Relaxed structures from a DFT study of Co(CH3NC(CH3)NCH2)(Me-amd) adsorbed on Co(0001)

They can include metastable forms and reference structures, such as a clean host or a free molecule. Learned potentials proposed many of the starting structures, and made any amorphous part.

A slab (C8Co101H17N4, net moment 163.3 μB), relaxed in rev-vdW-DF2 with the first 50 atoms held:
130
Lattice="12.3913 0 0 -6.1956 10.7311 0 0 0 25" pbc="T T F"
Co 0 1.431 6
Co 2.478 1.431 6
Co 4.956 1.431 6
Co 7.435 1.431 6
Co 9.913 1.431 6
Co -1.239 3.577 6
Co 1.239 3.577 6
Co 3.717 3.577 6
Co 6.196 3.577 6
Co 8.674 3.577 6
Co -2.478 5.723 6
Co 0 5.723 6
Co 2.478 5.723 6
Co 4.957 5.723 6
Co 7.435 5.723 6
Co -3.717 7.87 6
Co -1.239 7.87 6
Co 1.239 7.87 6
Co 3.717 7.87 6
Co 6.196 7.87 6
Co -4.957 10.016 6
Co -2.478 10.016 6
Co 0 10.016 6
Co 2.478 10.016 6
Co 4.957 10.016 6
Co 1.239 0.715 8.001
Co 3.717 0.715 8.001
Co 6.196 0.715 8.001
Co 8.674 0.715 8.001
Co 11.152 0.715 8.001
Co 0 2.862 8.001
Co 2.478 2.862 8.001
Co 4.957 2.862 8.001
Co 7.435 2.862 8.001
Co 9.913 2.862 8.001
Co -1.239 5.008 8.001
Co 1.239 5.008 8.001
Co 3.717 5.008 8.001
Co 6.196 5.008 8.001
Co 8.674 5.008 8.001
Co -2.478 7.154 8.001
Co 0 7.154 8.001
Co 2.478 7.154 8.001
Co 4.957 7.154 8.001
Co 7.435 7.154 8.001
Co -3.717 9.3 8.001
Co -1.239 9.3 8.001
Co 1.239 9.3 8.001
Co 3.717 9.3 8.001
Co 6.196 9.3 8.001
Co 2.475 1.432 10.034
Co 4.972 1.426 10.048
Co -1.212 3.587 10.047
Co 1.231 3.567 10.04
Co 3.716 3.574 10.038
Co 8.658 3.574 10.033
Co -2.471 5.723 10.031
Co -0.001 5.716 10.027
Co 2.479 5.713 10.036
Co 4.953 5.714 10.04
Co 7.428 5.728 10.034
Co -3.722 7.874 10.036
Co -1.234 7.874 10.03
Co 1.238 7.856 10.023
Co 3.718 7.855 10.025
Co 6.186 7.869 10.039
Co -4.96 10.011 10.033
Co -2.48 10.018 10.04
Co 0 10.037 10.046
Co 2.478 10.009 10.011
Co -0.027 1.427 10.067
Co 7.44 1.434 10.098
Co 9.913 1.419 10.068
Co 6.208 3.564 10.051
Co 4.954 10.036 10.053
Co 9.901 2.922 11.927
Co 1.214 9.239 11.93
Co 3.739 9.244 11.932
Co 8.632 0.564 12.038
Co 1.258 0.706 11.962
Co 3.718 0.72 11.977
Co 2.473 2.856 11.978
Co 4.932 2.874 11.968
Co 1.221 4.998 11.96
Co 3.706 5.002 11.986
Co 6.184 5.022 11.967
Co -1.274 5.082 12.039
Co 8.66 5.084 11.951
Co -0.013 7.148 11.967
Co 2.473 7.128 11.969
Co 4.955 7.142 11.985
Co -2.481 7.199 11.965
Co 7.423 7.179 11.981
Co -3.717 9.311 11.983
Co -1.24 9.315 11.977
Co 6.2 9.296 11.973
Co 6.173 0.741 12.125
Co 11.162 0.706 12.13
Co 0.022 2.828 12.078
Co 7.422 2.893 12.097
N -1.906 3.325 13.832
C -1.938 4.733 13.918
N 8.138 0.365 13.957
C 6.911 1.131 14.027
N 11.16 1.225 14.038
Co 9.298 1.853 13.959
N 7.448 2.484 14.006
C -0.689 2.57 13.989
H -2.942 5.095 14.195
H 1.254 9.146 14.472
H -1.168 5.192 14.555
H 3.012 9.394 14.557
C 2.044 9.873 14.75
H 0.65 4.029 14.847
H 7.446 4.412 14.828
H 0.413 0.161 14.863
H 5.86 3.62 14.85
H 5.053 10.045 14.891
C 11.719 0.295 15.02
H 5.005 1.426 14.984
C 6.942 3.45 14.985
H -0.653 10.473 14.953
C 5.885 0.777 15.079
H 1.17 2.356 15.057
C 0.29 3.012 15.051
H 1.953 10.096 15.828
H 7.128 3.109 16.019
H 11.547 0.65 16.053
H 6.302 0.891 16.099
H -0.183 2.993 16.053

A slab (C8Co101H17N4, net moment 166 μB), relaxed in rev-vdW-DF2 with the first 50 atoms held:
130
Lattice="12.3913 0 0 -6.1956 10.7311 0 0 0 25" pbc="T T F"
Co 0 1.431 6
Co 2.478 1.431 6
Co 4.956 1.431 6
Co 7.435 1.431 6
Co 9.913 1.431 6
Co -1.239 3.577 6
Co 1.239 3.577 6
Co 3.717 3.577 6
Co 6.196 3.577 6
Co 8.674 3.577 6
Co -2.478 5.723 6
Co 0 5.723 6
Co 2.478 5.723 6
Co 4.957 5.723 6
Co 7.435 5.723 6
Co -3.717 7.87 6
Co -1.239 7.87 6
Co 1.239 7.87 6
Co 3.717 7.87 6
Co 6.196 7.87 6
Co -4.957 10.016 6
Co -2.478 10.016 6
Co 0 10.016 6
Co 2.478 10.016 6
Co 4.957 10.016 6
Co 1.239 0.715 8.001
Co 3.717 0.715 8.001
Co 6.196 0.715 8.001
Co 8.674 0.715 8.001
Co 11.152 0.715 8.001
Co 0 2.862 8.001
Co 2.478 2.862 8.001
Co 4.957 2.862 8.001
Co 7.435 2.862 8.001
Co 9.913 2.862 8.001
Co -1.239 5.008 8.001
Co 1.239 5.008 8.001
Co 3.717 5.008 8.001
Co 6.196 5.008 8.001
Co 8.674 5.008 8.001
Co -2.478 7.154 8.001
Co 0 7.154 8.001
Co 2.478 7.154 8.001
Co 4.957 7.154 8.001
Co 7.435 7.154 8.001
Co -3.717 9.3 8.001
Co -1.239 9.3 8.001
Co 1.239 9.3 8.001
Co 3.717 9.3 8.001
Co 6.196 9.3 8.001
Co -0.001 1.431 10.041
Co 2.47 1.438 10.05
Co 4.946 1.442 10.035
Co -1.244 3.571 10.03
Co 1.243 3.581 10.033
Co 3.712 3.586 10.043
Co 6.187 3.573 10.032
Co 8.669 3.572 10.034
Co -2.482 5.722 10.035
Co -0.006 5.718 10.029
Co 7.432 5.718 10.028
Co -3.72 7.871 10.025
Co -1.242 7.875 10.031
Co 1.26 7.858 10.041
Co -4.941 10.025 10.025
Co -2.475 10.026 10.03
Co -0.01 10.027 9.993
Co 4.967 10.018 10.032
Co 7.446 1.417 10.058
Co 9.899 1.414 10.076
Co 2.48 5.748 10.061
Co 4.951 5.747 10.06
Co 3.717 7.867 10.124
Co 6.166 7.858 10.055
Co 2.493 10.017 10.073
Co 7.467 7.133 11.945
Co 1.13 9.29 11.928
Co 1.247 0.73 12.015
Co 3.701 0.722 11.982
Co 6.15 0.722 11.957
Co 11.175 0.74 12.012
Co -0.002 2.894 11.963
Co 2.469 2.868 11.989
Co 4.947 2.862 11.986
Co 7.423 2.874 11.97
Co 9.907 2.883 11.966
Co -1.251 5.002 11.975
Co 1.228 4.999 11.965
Co 3.706 4.993 11.973
Co 6.204 4.984 11.956
Co 8.678 4.999 11.977
Co -2.48 7.145 11.98
Co -0.043 7.135 11.951
Co -3.664 9.288 11.957
Co -1.253 9.305 11.973
Co 6.319 9.286 11.951
Co 8.597 0.726 12.114
Co 4.96 7.12 12.141
Co 2.431 7.151 12.141
Co 3.804 9.313 12.07
C 6.018 10.443 13.655
N 4.595 10.451 13.686
Co 2.299 9.199 13.81
H 6.383 9.382 13.822
N 4.791 7.019 14.133
H 6.87 6.704 14.188
N 2.456 7.288 14.188
N 8.686 0.331 14.282
C 10.011 0.64 14.33
H 0.384 6.907 14.262
H 0.362 0.368 14.355
H 7.781 2.19 14.828
C 3.674 7.075 14.829
H 6.725 0.761 14.851
C 1.264 6.785 14.911
C 6.032 6.821 14.891
H -0.799 1.961 14.967
C 7.739 1.116 15.079
H 9.961 2.637 15.111
H 1.366 5.709 15.136
C 10.553 1.717 15.215
H 5.994 5.907 15.509
H 6.258 7.683 15.544
H 1.058 7.338 15.843
H 7.931 0.985 16.159
H 10.497 1.394 16.271
C 3.686 6.86 16.322
H 3.747 5.782 16.553
H 2.785 7.254 16.801
H 4.557 7.34 16.784

A slab (C8Co101H17N4, net moment 166.2 μB), relaxed in rev-vdW-DF2 with the first 50 atoms held:
130
Lattice="12.3913 0 0 -6.1956 10.7311 0 0 0 25" pbc="T T F"
Co 0 1.431 6
Co 2.478 1.431 6
Co 4.956 1.431 6
Co 7.435 1.431 6
Co 9.913 1.431 6
Co -1.239 3.577 6
Co 1.239 3.577 6
Co 3.717 3.577 6
Co 6.196 3.577 6
Co 8.674 3.577 6
Co -2.478 5.723 6
Co 0 5.723 6
Co 2.478 5.723 6
Co 4.957 5.723 6
Co 7.435 5.723 6
Co -3.717 7.87 6
Co -1.239 7.87 6
Co 1.239 7.87 6
Co 3.717 7.87 6
Co 6.196 7.87 6
Co -4.957 10.016 6
Co -2.478 10.016 6
Co 0 10.016 6
Co 2.478 10.016 6
Co 4.957 10.016 6
Co 1.239 0.715 8.001
Co 3.717 0.715 8.001
Co 6.196 0.715 8.001
Co 8.674 0.715 8.001
Co 11.152 0.715 8.001
Co 0 2.862 8.001
Co 2.478 2.862 8.001
Co 4.957 2.862 8.001
Co 7.435 2.862 8.001
Co 9.913 2.862 8.001
Co -1.239 5.008 8.001
Co 1.239 5.008 8.001
Co 3.717 5.008 8.001
Co 6.196 5.008 8.001
Co 8.674 5.008 8.001
Co -2.478 7.154 8.001
Co 0 7.154 8.001
Co 2.478 7.154 8.001
Co 4.957 7.154 8.001
Co 7.435 7.154 8.001
Co -3.717 9.3 8.001
Co -1.239 9.3 8.001
Co 1.239 9.3 8.001
Co 3.717 9.3 8.001
Co 6.196 9.3 8.001
Co 4.961 1.425 10.029
Co 7.437 1.429 10.036
Co 9.913 1.425 10.028
Co 3.696 3.565 10.041
Co 6.196 3.583 10.031
Co 8.675 3.578 10.026
Co -2.495 5.732 10.025
Co -0.014 5.725 10.033
Co 4.965 5.734 9.994
Co 7.43 5.733 10.031
Co -3.713 7.876 10.049
Co -1.241 7.869 10.042
Co 6.203 7.88 10.035
Co -4.955 10.025 10.042
Co -2.484 10.02 10.033
Co 0.003 10.009 10.03
Co 2.481 10.01 10.034
Co 4.962 10.011 10.032
Co 0.003 1.456 10.06
Co 2.475 1.455 10.062
Co -1.212 3.566 10.056
Co 1.238 3.575 10.123
Co 2.461 5.725 10.073
Co 1.249 7.852 10.077
Co 3.703 7.856 10.058
Co 4.998 2.842 11.95
Co 9.879 2.839 11.946
Co 3.824 4.995 11.927
Co 1.244 0.7 11.973
Co 3.725 0.705 11.964
Co 6.205 0.708 11.975
Co 8.667 0.706 11.979
Co 11.139 0.691 11.956
Co 7.434 2.852 11.98
Co -1.365 4.993 11.956
Co 6.207 5.012 11.973
Co 8.618 4.995 11.959
Co -2.493 7.168 12.007
Co -0.03 7.174 12.016
Co 4.998 7.162 11.958
Co 7.444 7.16 11.981
Co -3.714 9.306 11.988
Co -1.239 9.331 11.963
Co 1.244 9.319 11.968
Co 3.725 9.313 11.971
Co 6.199 9.301 11.985
Co -0.004 2.829 12.141
Co 2.524 2.856 12.138
Co 1.158 5.02 12.07
Co 2.552 7.165 12.115
C -1.043 6.148 13.659
N 0.378 6.156 13.691
Co 2.661 4.898 13.813
H -1.412 5.086 13.821
N 0.168 2.716 14.132
H 10.479 2.411 14.187
N 2.502 2.985 14.187
H 4.577 2.618 14.258
N 2.484 6.763 14.284
C 1.16 7.075 14.333
H -1.584 6.802 14.359
C 1.286 2.764 14.827
H 4.447 7.191 14.843
H 3.391 8.62 14.832
C -1.073 2.511 14.891
C 3.697 2.479 14.903
H -0.42 8.396 14.976
H 3.602 1.399 15.112
C 3.435 7.544 15.078
H 1.211 9.076 15.105
C 0.622 8.155 15.217
H 11.353 1.587 15.492
H -1.294 3.364 15.559
H 3.898 3.019 15.844
H 3.248 7.409 16.159
C 1.278 2.528 16.318
H 0.687 7.837 16.274
H 1.218 1.447 16.533
H 2.179 2.916 16.8
H 0.408 3.002 16.788
